Relaxed structures: Ge/Ge0.875Sn0.125 on Si0.03125Ge0.84375Sn0.125(001)

Each layer is strained to the substrate's lattice, and an alloy is one quasirandom cell.

Bulk Ge0.875Sn0.125, strained in its (001) plane (28 Ge and 4 Sn atoms), relaxed in r2SCAN+rVV10:
32
Lattice="8.1374 0 0 0 8.1374 0 0 0 11.5521" pbc="T T T"
Ge 0.02 0.002 0.722
Ge 0.034 4.074 0.742
Ge 4.038 4.134 0.844
Ge 4.053 8.072 0.822
Ge 2.004 4.082 2.188
Ge 6.135 4.097 2.169
Ge 2.005 8.123 2.19
Ge 6.136 8.106 2.167
Ge 1.952 2.048 3.513
Ge 6.191 2.031 3.536
Ge 2.018 6.084 3.611
Ge 6.123 6.101 3.634
Ge 0.035 2.049 4.998
Sn 4.041 2.044 5.013
Ge 0.019 6.088 5.027
Ge 4.051 6.08 5.039
Ge 0.02 4.072 6.45
Ge 0.097 8.134 6.371
Ge 3.954 8.054 6.477
Ge 4.056 4.135 6.554
Sn 6.128 0.053 7.861
Ge 6.139 4.034 7.87
Ge 2.005 4.098 7.945
Ge 1.991 8.103 7.936
Ge 1.953 2.032 9.305
Ge 6.197 2.13 9.374
Ge 2.01 6.1 9.419
Sn 6.106 6.029 9.5
Sn 4.059 2.049 10.843
Ge 0.023 2.055 10.837
Ge 0.098 6.094 10.931
Ge 3.956 6.089 10.945

A superlattice of the two layers (91 Ge and 5 Sn atoms), relaxed in r2SCAN:
96
Lattice="8.1374 0 0 0 8.1374 0 0 0 34.0652" pbc="T T T"
Ge 8.125 0.006 0.661
Ge 8.129 4.067 0.652
Ge 4.075 4.164 0.72
Ge 4.079 8.046 0.731
Ge 2.019 4.087 2.078
Ge 6.118 4.091 2.093
Ge 2.018 8.121 2.082
Ge 6.118 8.117 2.102
Ge 2.039 2.036 3.465
Ge 6.1 2.037 3.474
Ge 2.008 6.103 3.5
Ge 6.13 6.102 3.515
Ge 0.003 2.036 4.872
Ge 4.068 2.036 4.877
Ge 0.004 6.103 4.924
Ge 4.067 6.103 4.878
Ge 0.003 0.011 6.293
Ge 4.069 0.001 6.28
Ge 0.004 4.058 6.294
Ge 4.069 4.069 6.281
Ge 2.039 0.004 7.688
Ge 6.103 0.004 7.686
Ge 2.039 4.064 7.687
Ge 6.103 4.064 7.686
Ge 2.04 2.034 9.088
Ge 6.103 2.034 9.09
Ge 2.037 6.102 9.083
Ge 6.106 6.102 9.084
Ge 0.005 2.034 10.486
Ge 4.07 2.034 10.485
Ge 0.004 6.101 10.486
Ge 4.07 6.101 10.485
Ge 0.006 -0.001 11.886
Ge 4.069 0.002 11.88
Ge 0.005 4.066 11.89
Ge 4.07 4.063 11.884
Ge 2.041 0.001 13.288
Ge 6.102 0.002 13.273
Ge 2.041 4.063 13.291
Ge 6.102 4.062 13.283
Ge 2.037 2.03 14.699
Ge 6.106 2.026 14.685
Ge 2.047 6.102 14.683
Ge 6.094 6.106 14.664
Ge 8.128 6.105 16.043
Ge 4.079 2.027 16.096
Ge 8.133 2.027 16.098
Ge 4.081 6.105 16.093
Ge 4.087 4.066 17.489
Ge 8.122 4.096 17.455
Ge 4.078 8.134 17.508
Ge 8.133 8.104 17.474
Ge 2.019 4.093 18.832
Ge 6.122 4.08 18.906
Ge 2.021 8.109 18.882
Ge 6.123 8.118 18.909
Ge 1.948 2.058 20.185
Ge 6.194 2.03 20.282
Ge 2.044 6.072 20.302
Ge 6.096 6.098 20.351
Sn 4.023 2.047 21.722
Ge 0.051 2.052 21.713
Ge 0.024 6.082 21.713
Ge 4.046 6.075 21.769
Ge 0.103 8.127 23.076
Ge 0.024 4.078 23.161
Ge 3.946 8.058 23.193
Ge 4.05 4.129 23.278
Sn 6.129 0.053 24.574
Ge 6.14 4.036 24.586
Ge 2.001 4.1 24.666
Ge 1.988 8.101 24.656
Ge 1.949 2.033 26.022
Ge 6.197 2.133 26.094
Ge 2.009 6.1 26.14
Sn 6.104 6.028 26.228
Ge 0.025 2.059 27.559
Sn 4.053 2.055 27.566
Ge 0.104 6.09 27.658
Ge 3.947 6.086 27.675
Ge 0.021 0.006 28.991
Ge 0.047 4.071 29.031
Ge 4.02 4.133 29.137
Ge 4.045 8.075 29.096
Ge 6.135 4.103 30.43
Ge 6.135 8.107 30.424
Ge 1.998 4.076 30.523
Ge 1.998 8.135 30.472
Ge 6.186 2.034 31.78
Ge 1.947 2.024 31.857
Ge 2.006 6.117 31.917
Ge 6.129 6.107 31.891
Sn 4.086 2.031 33.31
Ge 8.116 2.031 33.297
Ge 4.074 6.111 33.298
Ge 8.129 6.111 33.332
